Relaxed structures: P3121 Te(10-10) on Fd-3m Ge(100)

4 cells of Te(10-10) on 6 of Ge(100), with [0001] along [001]; the film is strained by −4.9% and −5.0% in the plane and +8.5% along its normal. The learned potential PET-MAD placed the film on the substrate, for up to three pairs of terminations. DFT then relaxed up to 6 Å on each side of the interface, with the rest of the substrate held and the rest of the film rigid, and the same atoms of each slab alone.

The strained slab of P3121 Te(10-10) alone (Te72), relaxed in r2SCAN+rVV10:
72
Lattice="4.0008 4.0008 0 -12.0024 12.0024 0 0 0 38.4" pbc="T T F"
Te 0.145 1.928 7.577
Te -2.856 4.929 7.576
Te -5.856 7.93 7.576
Te -8.857 10.93 7.576
Te 1.03 6.277 8.617
Te -1.971 9.278 8.618
Te -4.971 12.278 8.617
Te -7.971 15.279 8.618
Te 1.379 3.216 9.697
Te -1.622 6.218 9.696
Te -4.622 9.218 9.696
Te -7.623 12.218 9.696
Te -1.649 3.256 11.831
Te -4.65 6.256 11.831
Te -7.65 9.257 11.831
Te -10.651 12.257 11.831
Te 2.204 4.607 12.915
Te -0.796 7.608 12.915
Te -3.797 10.608 12.915
Te -6.797 13.609 12.915
Te -0.413 4.54 13.991
Te -3.414 7.54 13.991
Te -6.414 10.541 13.991
Te -9.415 13.541 13.991
Te -0.236 1.732 16.032
Te -3.237 4.733 16.032
Te -6.238 7.734 16.032
Te -9.238 10.734 16.032
Te 0.704 6.107 17.109
Te -2.296 9.108 17.109
Te -5.297 12.109 17.109
Te -8.298 15.109 17.109
Te 1.087 3.039 18.186
Te -1.914 6.04 18.186
Te -4.914 9.04 18.186
Te -7.915 12.041 18.186
Te -1.737 3.233 20.227
Te -4.737 6.233 20.227
Te -7.738 9.234 20.227
Te -10.738 12.234 20.227
Te 2.204 4.607 21.304
Te -0.796 7.608 21.304
Te -3.797 10.608 21.304
Te -6.797 13.609 21.304
Te -0.413 4.54 22.381
Te -3.414 7.54 22.381
Te -6.414 10.541 22.381
Te -9.415 13.541 22.381
Te -0.236 1.732 24.422
Te -3.237 4.733 24.422
Te -6.238 7.734 24.422
Te -9.238 10.734 24.422
Te 0.704 6.107 25.499
Te -2.296 9.108 25.499
Te -5.297 12.109 25.499
Te -8.298 15.109 25.499
Te 1.058 2.98 26.59
Te -1.943 5.981 26.59
Te -4.943 8.981 26.59
Te -7.944 11.982 26.59
Te -1.964 2.914 28.752
Te -4.965 5.915 28.752
Te -7.965 8.915 28.752
Te -10.966 11.916 28.752
Te 1.975 4.256 29.893
Te -1.026 7.257 29.893
Te -4.026 10.257 29.893
Te -7.027 13.258 29.893
Te -0.682 4.151 30.907
Te -3.683 7.152 30.907
Te -6.683 10.153 30.907
Te -9.684 13.153 30.907
